Relaxed structures from a DFT study of Bi on N's site at the prismatic stacking fault on (11-20) in AlN (P63mc)

They can include metastable forms and reference structures, such as a clean host or a free molecule. Learned potentials proposed many of the starting structures, and made any amorphous part.

A guest at one site (Al120BiN119), relaxed in r2SCAN:
240
Lattice="9.9579 0 0 0 10.7633 0 -2.4895 0 23.4933" pbc="T T T"
Al 0.004 0.895 0.697
N 3.086 0.893 0.692
Al 4.985 0.895 0.703
N 8.065 0.893 0.698
N 0.596 4.489 0.689
Al 2.494 4.488 0.671
N 5.577 4.488 0.696
Al 7.473 4.486 0.694
Al 0.004 6.279 0.697
N 3.086 6.278 0.688
Al 4.985 6.279 0.701
N 8.065 6.277 0.703
N 0.596 9.869 0.701
Al 2.494 9.869 0.693
N 5.576 9.869 0.705
Al 7.473 9.866 0.703
N 0.596 1.793 2.246
Al 2.496 1.793 2.237
Al 7.473 1.79 2.246
Al 0.001 3.583 2.229
N 3.092 3.577 2.195
Al 4.988 3.581 2.239
N 8.064 3.582 2.235
N 0.595 7.176 2.245
Al 2.494 7.181 2.228
N 5.576 7.177 2.25
Al 0.004 8.967 2.247
N 3.086 8.971 2.236
N 5.576 1.79 2.254
Al 7.473 7.173 2.252
Al 4.985 8.969 2.252
N 8.065 8.964 2.251
Al 2.502 4.48 3.712
Al 0.007 0.889 3.792
N 3.085 0.902 3.785
Al 4.98 0.893 3.805
N 8.064 0.89 3.793
N 0.603 4.479 3.772
N 5.573 4.476 3.788
Al 7.465 4.476 3.781
Al 0.002 6.269 3.79
N 3.086 6.271 3.763
Al 4.988 6.27 3.795
N 8.063 6.267 3.803
N 0.595 9.863 3.797
Al 2.496 9.88 3.778
N 5.577 9.866 3.802
Al 7.473 9.863 3.799
N 3.083 3.598 5.248
Al 7.459 1.777 5.344
Al -0.012 3.551 5.294
N 8.079 3.553 5.301
N 0.599 7.169 5.335
Al 2.499 7.212 5.283
N 5.575 7.163 5.347
Al 7.465 7.176 5.35
Al -0.002 8.954 5.34
N 3.098 8.963 5.294
Al 4.991 8.954 5.348
N 8.061 8.962 5.347
N 0.61 1.774 5.353
Al 2.511 1.784 5.357
N 5.558 1.781 5.371
Al 5.002 3.591 5.365
Al 2.335 4.657 6.601
N 0.468 4.499 6.842
N 5.751 4.502 6.837
Al 7.613 4.525 6.832
N 3.08 6.358 6.826
Al -0.014 0.828 6.859
N 3.084 0.767 6.853
Al 4.998 0.863 6.933
N 8.079 0.858 6.862
Al 4.997 6.234 6.899
Al -0.016 6.314 6.904
N 8.076 6.335 6.921
N 0.602 9.81 6.908
Al 2.505 9.765 6.866
N 5.573 9.821 6.917
Al 7.463 9.843 6.907
Al 2.336 1.364 8.457
N 0.481 1.672 8.471
N 5.754 1.667 8.476
Al 7.616 1.699 8.474
Al 0.079 3.548 8.479
Al 5.7 3.558 8.491
N 8.027 3.58 8.471
N 0.608 7.141 8.475
Al 2.504 7.147 8.473
N 5.563 7.128 8.472
Al 7.456 7.197 8.491
Al 0.008 8.925 8.481
N 3.087 8.925 8.45
Al 4.978 8.914 8.479
N 8.071 8.976 8.473
Bi 3.261 3.573 8.558
N 3.096 0.728 9.992
Al -0.001 0.816 10.047
Al 5.003 0.842 9.978
N 8.096 0.907 10.047
Al 4.986 6.268 10.027
N 0.606 9.72 10.044
N 5.588 9.74 10.026
Al 7.479 9.824 10.031
N 0.409 4.469 10.081
N 5.785 4.474 10.1
Al 7.657 4.541 10.087
Al -0.015 6.363 10.055
N 8.078 6.428 10.057
N 3.066 6.501 10.131
Al 2.518 9.687 10.068
Al 2.258 4.716 10.359
Al 2.513 0.833 11.803
N 0.617 0.926 11.826
N 5.568 0.944 11.803
Al 7.468 0.874 11.827
Al 5.016 4.53 11.848
Al 4.992 9.843 11.831
N 8.072 9.783 11.843
N 8.075 4.506 11.917
Al -0.035 4.565 11.92
Al 7.435 6.33 11.852
N 0.646 6.39 11.854
N 5.553 6.398 11.853
Al 2.561 6.459 11.948
N 3.098 9.739 11.879
Al 0.01 9.837 11.851
N 3.106 4.598 11.992
Al 0.012 1.818 13.332
N 3.084 1.798 13.319
Al 4.979 1.82 13.325
N 8.07 1.794 13.336
N 0.603 3.604 13.373
Al 2.497 3.596 13.393
N 5.577 3.602 13.364
Al 7.465 3.578 13.373
Al 0.002 7.214 13.384
Al 4.994 7.231 13.4
N 8.071 7.185 13.382
N 0.601 8.988 13.394
Al 2.491 8.985 13.431
N 5.594 9.003 13.383
Al 7.476 8.962 13.376
N 3.114 7.242 13.49
N 0.595 0.924 14.9
Al 2.493 0.92 14.903
N 5.574 0.928 14.894
Al 7.472 0.906 14.901
Al 0.001 4.496 14.93
Al 4.981 4.501 14.92
N 8.064 4.482 14.925
N 0.594 6.287 14.924
N 5.582 6.29 14.927
Al 7.476 6.274 14.924
Al 0 9.898 14.927
N 3.09 9.905 14.946
Al 4.986 9.902 14.921
N 8.065 9.881 14.92
N 3.086 4.486 14.953
Al 2.493 6.274 14.962
Al 0.004 1.807 16.455
N 3.086 1.808 16.457
Al 4.985 1.81 16.452
N 8.064 1.802 16.452
N 0.596 3.595 16.469
Al 2.494 3.594 16.484
N 5.577 3.598 16.464
Al 7.472 3.593 16.468
Al 0.005 7.19 16.469
N 3.087 7.192 16.491
Al 4.985 7.19 16.471
N 8.066 7.187 16.465
N 0.598 8.982 16.463
Al 2.497 8.985 16.478
N 5.575 8.983 16.461
Al 7.473 8.979 16.463
N 0.596 0.904 18.002
Al 2.495 0.905 18.005
N 5.575 0.906 18.001
Al 7.473 0.904 18.002
N -1.893 4.495 18.011
Al 0.003 4.495 18.011
N 3.087 4.497 18.023
Al 4.984 4.496 18.011
N 0.596 6.286 18.012
Al 2.494 6.287 18.026
N 5.577 6.286 18.015
Al 7.474 6.286 18.011
N -1.893 9.877 18.01
Al 0.005 9.878 18.01
N 3.088 9.881 18.021
Al 4.984 9.879 18.011
Al 0.005 1.801 19.55
N -1.893 1.802 19.55
N 3.086 1.803 19.554
Al 4.984 1.802 19.551
N 0.597 3.591 19.551
Al 2.494 3.593 19.561
N 5.576 3.591 19.554
Al 7.472 3.593 19.553
N -1.893 7.186 19.556
Al 0.004 7.185 19.556
N 3.087 7.187 19.567
Al 4.984 7.185 19.56
N 0.597 8.975 19.554
Al 2.495 8.977 19.562
N 5.576 8.975 19.556
Al 7.473 8.976 19.555
N 0.597 0.899 21.095
Al 2.495 0.901 21.101
N 5.575 0.9 21.098
Al 7.473 0.901 21.097
N -1.893 4.492 21.098
Al 0.004 4.491 21.092
N 3.087 4.493 21.104
Al 4.984 4.49 21.1
N 0.597 6.281 21.098
Al 2.495 6.283 21.107
N 5.576 6.281 21.104
Al 7.473 6.283 21.1
N -1.893 9.874 21.102
Al 0.005 9.873 21.099
N 3.087 9.875 21.107
Al 4.984 9.873 21.103
N -1.893 1.798 22.645
Al 0.006 1.797 22.641
N 3.086 1.798 22.649
Al 4.984 1.796 22.646
N 0.598 3.586 22.629
Al 2.495 3.589 22.645
N 5.576 3.587 22.643
Al 7.472 3.588 22.639
N -1.893 7.182 22.646
Al 0.005 7.182 22.64
N 0.597 8.97 22.642
N 5.575 8.97 22.648
Al 7.473 8.972 22.646
N 3.087 7.182 22.652
Al 4.984 7.18 22.65
Al 2.495 8.972 22.65

A guest at one site (Al120BiN119), relaxed in r2SCAN:
240
Lattice="9.9579 0 0 0 10.7633 0 -2.4895 0 23.4933" pbc="T T T"
Al 0.002 0.906 0.702
N 3.086 0.904 0.694
Al 4.984 0.906 0.709
N 8.064 0.903 0.708
N 0.594 4.5 0.698
Al 2.492 4.501 0.691
N 5.575 4.5 0.702
Al 7.472 4.497 0.705
Al 0.003 6.29 0.706
N 3.084 6.291 0.705
Al 4.983 6.29 0.709
N 8.063 6.288 0.711
N 0.595 9.879 0.705
Al 2.494 9.879 0.704
N 5.574 9.878 0.71
Al 7.472 9.876 0.71
N 0.595 1.815 2.242
Al 2.493 1.818 2.224
N 5.577 1.815 2.248
Al 7.473 1.812 2.249
Al 0.001 3.606 2.246
N 3.086 3.608 2.233
Al 2.493 7.199 2.247
Al 4.985 3.606 2.25
N 8.063 3.603 2.254
N 0.595 7.196 2.251
N 5.575 7.195 2.255
Al 7.473 7.192 2.257
Al 0.004 8.986 2.256
N 3.085 8.987 2.255
Al 4.984 8.985 2.261
N 8.064 8.983 2.26
Al 0.001 0.918 3.787
N 3.093 0.918 3.753
Al 4.988 0.917 3.794
N 8.064 0.916 3.796
N 0.593 4.512 3.788
Al 2.491 4.524 3.764
N 5.576 4.512 3.793
Al 7.472 4.507 3.801
Al 0.003 6.303 3.803
N 3.084 6.315 3.798
Al 4.985 6.304 3.808
N 8.064 6.298 3.809
N 0.595 9.891 3.803
Al 2.496 9.898 3.797
N 5.577 9.889 3.809
Al 7.474 9.886 3.807
N 0.606 1.821 5.331
Al 2.506 1.836 5.261
N 5.569 1.82 5.34
Al 7.463 1.817 5.339
Al 0 3.613 5.338
N 3.082 3.634 5.3
Al 4.985 3.619 5.344
Al 2.494 7.245 5.335
N 8.063 3.607 5.353
N 0.595 7.207 5.35
N 5.578 7.207 5.355
Al 7.473 7.202 5.357
Al 0.007 8.993 5.356
N 3.088 9.026 5.356
Al 4.985 8.997 5.364
N 8.065 8.993 5.36
Al -0.022 0.886 6.849
N 3.092 0.948 6.808
Al 2.485 4.63 6.792
Al 5.008 0.924 6.91
N 8.072 0.895 6.861
N 0.588 4.526 6.874
N 5.585 4.518 6.886
Al 7.47 4.526 6.896
Al -0.001 6.312 6.904
Al 4.987 6.308 6.909
N 8.063 6.316 6.912
N 3.092 6.39 6.878
N 0.61 9.878 6.914
Al 2.507 9.915 6.922
N 5.566 9.88 6.927
Al 7.466 9.882 6.911
Al 2.336 2.038 8.095
N 3.092 3.765 8.267
N 0.483 1.826 8.39
N 5.73 1.824 8.388
Al 7.596 1.848 8.411
Al -0.011 3.641 8.447
Al 4.99 3.577 8.433
N 8.08 3.652 8.455
N 0.612 7.181 8.471
Al 2.508 7.213 8.482
N 5.577 7.19 8.477
Al 7.472 7.203 8.479
Al 0.021 8.959 8.464
N 3.092 9.02 8.504
Al 4.99 8.983 8.5
N 8.092 8.979 8.453
Al 0.075 0.908 10.035
Al 5.586 0.929 10.041
N 8.037 0.949 10.021
N 0.609 4.432 9.989
Al 2.522 4.432 9.983
N 5.571 4.43 9.982
Al 7.468 4.5 9.995
Al 0.021 6.28 10.003
N 3.092 6.342 10.004
Al 4.986 6.278 10.002
N 8.076 6.353 10.008
N 0.58 9.795 10.024
N 5.666 9.778 10.027
Al 7.551 9.793 10.027
Al 2.468 9.841 10.064
Bi 3.195 1.708 10.334
N 8.073 4.401 11.803
Al 0.021 4.471 11.804
Al 4.974 4.476 11.807
N 0.596 6.337 11.815
Al 2.498 6.263 11.815
N 5.592 6.327 11.811
Al 7.484 6.262 11.816
N 8.09 9.704 11.822
Al -0.019 9.767 11.838
Al 5.004 9.874 11.821
Al 7.623 0.811 11.918
N 5.764 0.859 11.946
N 3.088 4.473 11.865
N 3.079 9.713 11.874
N 0.444 0.837 11.956
Al 2.287 0.654 12.294
N 0.606 3.57 13.343
N 5.564 3.566 13.336
Al 7.459 3.552 13.334
Al 4.984 7.16 13.343
Al -0.032 1.811 13.441
Al 5.004 1.764 13.373
N 8.073 1.787 13.428
Al 2.506 3.538 13.357
N 3.097 7.108 13.376
N 8.067 7.132 13.36
Al 0 7.155 13.357
Al 2.502 8.849 13.409
N 0.613 8.931 13.381
N 5.564 8.945 13.359
Al 7.452 8.904 13.358
N 3.09 1.742 13.549
N 5.57 0.872 14.95
Al 7.457 0.863 14.943
N 3.082 4.442 14.926
Al 0.001 4.467 14.903
Al 4.976 4.462 14.901
N 8.06 4.453 14.898
Al 2.493 6.222 14.919
Al 7.467 6.239 14.908
N 0.594 6.253 14.91
N 5.571 6.254 14.904
Al -0.002 9.845 14.921
N 3.077 9.826 14.933
Al 4.982 9.847 14.916
N 8.058 9.834 14.901
N 0.6 0.871 14.96
Al 2.498 0.859 15.061
Al -0.004 1.777 16.493
Al 4.987 1.779 16.488
N 8.06 1.773 16.48
N 0.591 3.567 16.459
Al 2.493 3.565 16.478
N 5.574 3.57 16.457
Al 7.472 3.567 16.455
N 3.082 7.145 16.461
Al 0.001 7.152 16.458
Al 4.982 7.151 16.454
N 8.061 7.152 16.452
N 0.59 8.944 16.468
Al 2.489 8.931 16.482
N 5.572 8.944 16.464
Al 7.47 8.943 16.459
N 3.093 1.782 16.551
N 0.592 0.876 18.033
N 5.576 0.876 18.031
Al 7.47 0.878 18.024
N -1.896 4.471 18.004
Al 0.001 4.472 18.006
N 3.083 4.474 18.019
Al 4.982 4.472 18.007
N 0.593 6.262 18.01
Al 2.492 6.26 18.015
N 5.572 6.263 18.009
Al 7.47 6.262 18.006
N -1.897 9.849 18.007
Al 0 9.848 18.015
N 3.082 9.847 18.021
Al 4.983 9.85 18.013
Al 2.49 0.875 18.064
N -1.896 1.788 19.564
Al 0 1.787 19.568
N 3.086 1.789 19.588
Al 4.983 1.786 19.57
N 0.594 3.577 19.557
Al 2.493 3.579 19.566
N 5.573 3.578 19.559
Al 7.47 3.579 19.555
N -1.896 7.167 19.553
Al 0.002 7.166 19.556
N 3.084 7.167 19.559
Al 4.982 7.166 19.556
N 0.593 8.956 19.564
Al 2.492 8.955 19.569
N 5.573 8.957 19.563
Al 7.47 8.958 19.559
N 0.594 0.89 21.111
Al 2.492 0.892 21.124
N 5.575 0.89 21.115
Al 7.471 0.893 21.11
N -1.896 4.486 21.099
Al 0.002 4.485 21.099
N 3.084 4.486 21.107
Al 4.982 4.484 21.104
N 0.594 6.275 21.106
Al 2.493 6.275 21.109
N 5.573 6.274 21.108
Al 7.471 6.276 21.104
N -1.896 9.865 21.103
Al 0.002 9.863 21.106
N 3.084 9.865 21.111
Al 4.982 9.863 21.108
N -1.895 1.802 22.65
Al 0.002 1.8 22.647
N 0.595 3.591 22.646
Al 7.471 3.592 22.649
N -1.895 7.182 22.649
Al 0.003 7.182 22.649
N 3.086 1.802 22.659
Al 4.983 1.799 22.655
Al 2.494 3.592 22.654
N 5.573 3.59 22.654
N 3.084 7.182 22.653
Al 4.982 7.18 22.653
N 0.595 8.971 22.655
Al 2.493 8.971 22.659
N 5.574 8.97 22.658
Al 7.471 8.972 22.654

A guest at one site (Al120BiN119), relaxed in r2SCAN:
240
Lattice="9.9579 0 0 0 10.7633 0 -2.4895 0 23.4933" pbc="T T T"
Al 0 0.894 0.705
N 3.082 0.894 0.697
Al 4.98 0.894 0.711
N 8.06 0.892 0.707
N 0.591 4.487 0.702
Al 2.489 4.487 0.691
N 5.572 4.486 0.71
Al 7.468 4.484 0.708
Al -0.001 6.278 0.71
N 3.081 6.278 0.7
Al 4.98 6.277 0.714
N 8.06 6.275 0.712
N 0.592 9.867 0.707
Al 2.49 9.868 0.7
N 5.572 9.866 0.71
Al 7.47 9.864 0.712
Al 2.491 1.795 2.245
Al -0.003 3.584 2.245
N 3.085 3.582 2.222
Al 2.489 7.182 2.245
N 3.082 8.971 2.242
N 0.591 1.793 2.25
N 5.571 1.791 2.259
Al 7.469 1.789 2.258
Al 4.981 3.582 2.257
N 8.058 3.582 2.25
N 0.59 7.175 2.257
N 5.571 7.175 2.261
Al 7.469 7.172 2.265
Al 0 8.966 2.257
Al 4.982 8.967 2.261
N 8.061 8.963 2.259
Al 2.494 4.488 3.746
Al 0.002 0.89 3.799
N 3.082 0.906 3.79
Al 4.978 0.893 3.812
N 8.061 0.889 3.803
N 0.595 4.48 3.789
N 5.562 4.479 3.806
Al 7.456 4.478 3.797
Al -0.001 6.271 3.808
N 3.078 6.28 3.783
Al 4.979 6.273 3.811
N 8.059 6.268 3.814
N 0.592 9.864 3.805
Al 2.494 9.882 3.785
N 5.575 9.865 3.809
Al 7.471 9.861 3.809
Al -0.033 3.558 5.313
N 3.077 3.601 5.292
N 8.053 3.561 5.323
Al 2.499 7.219 5.317
N 3.095 8.983 5.308
N 0.599 1.78 5.353
Al 2.5 1.799 5.353
N 5.563 1.783 5.369
Al 7.46 1.777 5.356
Al 4.989 3.586 5.38
N 0.596 7.173 5.353
N 5.573 7.163 5.361
Al 7.464 7.173 5.366
Al 0 8.957 5.353
Al 4.99 8.958 5.361
N 8.063 8.96 5.357
Al 2.334 4.623 6.662
N 3.081 6.344 6.844
Al -0.002 0.841 6.876
N 3.101 0.844 6.859
Al 5.004 0.87 6.925
N 8.079 0.864 6.885
N 0.463 4.494 6.854
N 5.671 4.477 6.887
Al 7.552 4.504 6.871
Al 4.987 6.242 6.92
Al -0.018 6.303 6.915
N 8.066 6.312 6.93
N 0.6 9.82 6.92
Al 2.503 9.829 6.869
N 5.585 9.832 6.923
Al 7.477 9.843 6.915
Al 2.449 1.556 8.449
N 3.082 8.963 8.392
N 0.545 1.69 8.45
N 5.713 1.698 8.479
Al 7.586 1.736 8.477
Al 0.027 3.537 8.476
Al 5.5 3.558 8.536
N 8.04 3.569 8.455
N 0.62 7.119 8.505
Al 2.535 7.149 8.53
N 5.589 7.135 8.472
Al 7.469 7.176 8.508
Al 0.04 8.92 8.493
Al 4.965 8.905 8.469
N 8.101 8.964 8.481
Bi 3.063 3.971 8.914
N 3.158 0.736 9.948
Al 5.025 0.831 9.971
Al 0.054 0.862 10.039
N 8.124 0.904 10.045
Al 0.01 6.245 10.036
N 5.594 9.739 10.018
Al 7.467 9.833 9.991
N 5.8 4.453 10.115
Al 7.687 4.49 10.102
Al 4.965 6.348 10.069
N 8.089 6.396 10.07
Al 2.598 9.637 10.07
N 0.641 9.761 10.095
N 0.189 4.308 10.212
N 3.198 6.922 10.232
Al 1.697 3.364 10.899
N 0.903 1.623 11.549
Al -0.104 9.375 11.718
Al 2.626 0.86 11.778
N 5.586 0.927 11.815
Al 7.479 0.869 11.812
Al 4.977 4.474 11.82
Al 2.508 6.265 11.782
N 0.577 6.422 11.838
N 8.06 9.738 11.819
Al 4.995 9.828 11.827
N 3.004 4.404 11.945
N 5.536 6.337 11.889
Al 7.394 6.307 11.858
N 3.105 9.801 11.898
N 7.978 4.519 11.986
Al -0.18 4.675 12.031
Al 4.989 1.798 13.349
N 8.114 1.781 13.307
Al 0.063 1.904 13.259
N 3.111 1.784 13.368
N 5.546 3.579 13.387
Al 7.426 3.561 13.408
N 0.603 3.691 13.417
N 3.052 7.143 13.398
Al 0.006 7.186 13.424
Al 4.934 7.187 13.383
N 8.069 7.176 13.39
Al 2.502 8.924 13.38
Al 7.445 8.933 13.385
N 0.598 8.978 13.354
N 5.57 8.966 13.375
Al 2.523 3.59 13.502
N 0.6 0.931 14.826
Al 2.502 0.881 14.897
N 5.594 0.9 14.902
Al 7.493 0.892 14.889
Al 4.984 4.493 14.942
Al 2.488 6.272 14.947
N 5.563 6.284 14.933
Al 7.454 6.268 14.93
Al -0.002 9.903 14.885
N 3.079 9.856 14.924
Al 4.979 9.877 14.916
N 8.064 9.866 14.903
Al -0.018 4.511 14.983
N 3.096 4.492 15.01
N 8.047 4.474 14.953
N 0.586 6.29 14.955
Al 0.011 1.797 16.429
N 8.071 1.789 16.443
N 0.587 8.992 16.441
N 3.082 1.785 16.456
Al 4.986 1.791 16.455
N 0.597 3.584 16.488
Al 2.495 3.578 16.515
N 5.574 3.58 16.482
Al 7.467 3.578 16.49
Al -0.006 7.198 16.486
N 3.078 7.184 16.487
Al 4.976 7.181 16.477
N 8.056 7.181 16.471
Al 2.489 8.971 16.472
N 5.572 8.973 16.462
Al 7.469 8.973 16.461
N 0.594 0.899 17.986
Al 2.493 0.892 18.009
N 5.574 0.895 18.006
Al 7.473 0.895 18.001
N -1.896 4.487 18.025
Al 0 4.489 18.03
N 3.083 4.488 18.044
Al 4.981 4.485 18.026
N 0.59 6.282 18.02
Al 2.49 6.279 18.028
N 5.57 6.277 18.021
Al 7.467 6.279 18.019
N -1.896 9.869 18.007
Al 0.001 9.874 18.003
N 3.082 9.868 18.017
Al 4.981 9.868 18.013
N -1.896 1.794 19.549
Al 0.003 1.794 19.547
N 0.592 8.972 19.55
N 3.081 1.793 19.557
Al 4.981 1.793 19.558
N 0.594 3.584 19.565
Al 2.491 3.585 19.579
N 5.573 3.583 19.568
Al 7.469 3.585 19.568
N -1.898 7.18 19.563
Al -0.001 7.18 19.566
N 3.082 7.18 19.571
Al 4.979 7.177 19.568
Al 2.491 8.97 19.564
N 5.571 8.968 19.559
Al 7.469 8.97 19.558
N 0.592 0.895 21.095
Al 2.491 0.895 21.107
N 5.572 0.894 21.104
Al 7.47 0.895 21.102
N -1.897 4.487 21.109
Al 0 4.486 21.108
N 3.083 4.487 21.117
Al 4.98 4.485 21.113
N 0.592 6.277 21.107
Al 2.491 6.278 21.116
N 5.571 6.276 21.112
Al 7.468 6.278 21.111
N -1.897 9.868 21.104
Al 0.001 9.868 21.101
N 3.082 9.868 21.109
Al 4.98 9.866 21.109
N -1.897 1.794 22.648
Al 0.001 1.794 22.646
N 0.593 3.583 22.645
N 0.592 8.968 22.646
N 3.081 1.794 22.654
Al 4.98 1.792 22.655
Al 2.491 3.585 22.661
N 5.571 3.583 22.655
Al 7.468 3.585 22.653
N -1.898 7.178 22.655
Al 0 7.179 22.652
N 3.082 7.178 22.659
Al 4.979 7.176 22.661
Al 2.491 8.968 22.658
N 5.571 8.967 22.655
Al 7.469 8.969 22.654

A guest at one site (Al120BiN119), relaxed in r2SCAN:
240
Lattice="9.9579 0 0 0 10.7633 0 -2.4895 0 23.4933" pbc="T T T"
N 3.093 0.893 0.634
Al 0 0.899 0.676
Al 4.988 0.898 0.688
N 8.063 0.898 0.685
N 0.594 4.493 0.69
Al 2.493 4.5 0.673
N 5.576 4.493 0.696
Al 7.473 4.489 0.699
Al 0.003 6.284 0.696
N 3.085 6.289 0.688
Al 4.985 6.286 0.702
N 8.064 6.28 0.701
N 0.596 9.873 0.696
Al 2.496 9.873 0.688
N 5.576 9.87 0.704
Al 7.473 9.869 0.698
Al 2.501 1.801 2.143
N 0.601 1.799 2.218
N 5.573 1.797 2.236
Al 7.465 1.794 2.231
Al 0.001 3.589 2.237
N 3.084 3.594 2.21
Al 4.988 3.59 2.243
N 0.595 7.184 2.246
Al 2.496 7.203 2.23
Al 7.473 7.183 2.249
Al 0.007 8.974 2.246
N 3.084 8.986 2.242
N 8.064 8.972 2.247
N 8.063 3.586 2.252
N 5.577 7.186 2.252
Al 4.979 8.978 2.259
Al -0.015 0.873 3.743
N 3.084 0.922 3.671
Al 2.499 4.545 3.726
N 3.099 6.293 3.749
Al 5 0.917 3.816
N 8.077 0.871 3.753
N 0.6 4.495 3.779
N 5.575 4.488 3.794
Al 7.464 4.496 3.796
Al -0.003 6.279 3.79
Al 4.992 6.28 3.8
N 8.061 6.283 3.798
N 0.611 9.86 3.806
Al 2.512 9.872 3.816
N 5.554 9.868 3.825
Al 7.457 9.859 3.799
Al 2.329 1.999 5.002
N 0.464 1.835 5.284
N 5.755 1.834 5.288
Al 7.622 1.839 5.292
N 3.081 3.696 5.271
Al 2.505 7.085 5.328
N 3.083 8.85 5.326
Al -0.013 8.92 5.318
N 8.079 8.937 5.319
Al 5 3.568 5.352
Al -0.014 3.65 5.353
N 8.077 3.656 5.368
N 0.602 7.135 5.36
N 5.571 7.147 5.372
Al 7.465 7.159 5.362
Al 5 8.959 5.395
Al 0.108 0.888 6.931
Al 5.67 0.885 6.931
N 8.038 0.906 6.933
N 0.607 4.469 6.931
Al 2.508 4.46 6.927
N 5.555 4.455 6.932
Al 7.454 4.507 6.929
Al 0.008 6.264 6.931
N 3.078 6.264 6.936
Al 4.978 6.254 6.932
N 8.063 6.296 6.935
Al 2.331 9.466 6.925
N 0.464 9.755 6.933
N 5.757 9.758 6.933
Al 7.626 9.781 6.931
Bi 3.218 0.93 6.954
Al -0.017 3.632 8.51
Al 4.999 3.553 8.516
N 8.082 3.661 8.498
N 0.61 7.132 8.505
Al 2.506 7.117 8.541
N 5.579 7.146 8.495
Al 7.465 7.18 8.508
N 3.091 8.869 8.533
Al 5 8.943 8.474
N 8.086 8.946 8.547
N 0.48 1.833 8.582
N 5.755 1.831 8.579
Al 7.61 1.86 8.574
N 3.095 3.716 8.586
Al -0.011 8.903 8.553
Al 2.326 2.05 8.891
Al 5.016 0.924 10.033
N 0.621 4.434 10.046
N 5.582 4.435 10.039
Al 7.468 4.504 10.038
Al 0.006 6.276 10.046
Al 5 6.287 10.042
N 8.073 6.346 10.039
N 0.627 9.802 10.03
N 5.558 9.811 10.013
Al 2.525 9.888 10.014
Al 7.459 9.859 10.037
Al -0.016 0.865 10.081
N 8.085 0.931 10.073
Al 2.514 4.579 10.089
N 3.109 6.376 10.095
N 3.108 1.034 10.181
N 5.598 0.941 11.849
N 8.078 4.421 11.835
Al 0.013 4.488 11.845
Al 4.992 4.496 11.842
N 0.605 6.346 11.847
N 5.594 6.347 11.844
Al 7.484 6.277 11.844
Al 0.017 9.838 11.843
N 3.093 9.777 11.839
N 8.075 9.772 11.835
Al 4.985 9.866 11.829
N 0.602 0.927 11.868
Al 2.495 0.855 11.918
Al 7.483 0.867 11.859
N 3.097 4.446 11.873
Al 2.503 6.302 11.88
Al 0.002 1.808 13.367
N 3.098 1.786 13.398
Al 4.989 1.81 13.357
N 8.073 1.781 13.367
N 0.604 3.587 13.362
Al 2.497 3.563 13.369
N 5.584 3.592 13.359
Al 7.474 3.561 13.351
Al 0.002 7.192 13.368
N 3.101 7.172 13.393
Al 4.99 7.199 13.363
N 8.073 7.161 13.37
Al 2.498 8.942 13.367
Al 7.47 8.938 13.359
N 0.607 8.966 13.371
N 5.582 8.977 13.359
N 0.597 0.899 14.915
Al 2.494 0.886 14.933
N 5.577 0.901 14.911
Al 7.472 0.883 14.913
Al 0.004 4.489 14.91
N 3.087 4.477 14.918
Al 4.983 4.491 14.909
N 8.065 4.473 14.903
N 0.597 6.278 14.912
Al 2.495 6.264 14.925
N 5.577 6.281 14.911
Al 7.472 6.261 14.913
Al 0.004 9.873 14.912
N 3.086 9.861 14.913
Al 4.984 9.876 14.908
N 8.065 9.857 14.905
Al 0.004 1.795 16.456
N 3.088 1.794 16.467
Al 4.986 1.796 16.456
N 8.065 1.792 16.453
N 0.597 3.586 16.453
Al 2.496 3.583 16.462
N 5.576 3.587 16.454
Al 7.474 3.582 16.453
Al 0.005 7.176 16.456
N 3.087 7.175 16.462
Al 4.985 7.177 16.457
N 8.065 7.172 16.453
N 0.597 8.967 16.454
Al 2.496 8.965 16.459
N 5.576 8.969 16.453
Al 7.474 8.964 16.454
N 0.597 0.894 17.998
Al 2.495 0.894 18.008
N 5.576 0.895 18.002
Al 7.473 0.894 17.999
N -1.893 4.486 17.998
Al 0.005 4.487 17.998
N 3.087 4.487 18.005
Al 4.985 4.487 18.001
N 0.597 6.277 18.002
Al 2.495 6.277 18.008
N 5.576 6.278 18.004
Al 7.473 6.277 18.002
N -1.893 9.867 18
Al 0.005 9.867 18
N 3.086 9.867 18.005
Al 4.985 9.867 18.001
N -1.893 1.798 19.542
Al 0.004 1.797 19.537
N 3.087 1.798 19.549
Al 4.984 1.796 19.546
N 0.597 3.587 19.543
Al 2.495 3.588 19.55
N 5.576 3.587 19.549
Al 7.473 3.588 19.545
N -1.893 7.179 19.547
Al 0.005 7.178 19.546
N 0.597 8.968 19.546
N 5.576 8.968 19.549
Al 7.473 8.969 19.547
N 3.087 7.179 19.552
Al 4.984 7.178 19.55
Al 2.495 8.969 19.552
N 0.598 0.895 21.075
Al 2.496 0.898 21.092
N 5.575 0.896 21.091
Al 7.472 0.898 21.086
N -1.893 4.491 21.09
Al 0.005 4.491 21.085
N 3.087 4.491 21.095
Al 4.984 4.489 21.095
N 0.597 6.28 21.092
Al 2.495 6.281 21.098
N 5.575 6.279 21.098
Al 7.473 6.281 21.095
N -1.893 9.871 21.094
Al 0.006 9.869 21.09
N 3.086 9.87 21.098
Al 4.984 9.869 21.096
N -1.894 1.802 22.628
Al 0.004 1.802 22.606
N 3.088 1.801 22.636
Al 4.983 1.799 22.635
N 0.596 3.592 22.628
Al 2.496 3.592 22.641
N 5.575 3.59 22.643
Al 7.472 3.592 22.636
N -1.894 7.181 22.642
Al 0.005 7.182 22.635
N 3.087 7.181 22.646
Al 4.984 7.179 22.645
N 0.596 8.97 22.637
Al 2.495 8.972 22.647
N 5.575 8.97 22.644
Al 7.473 8.972 22.641
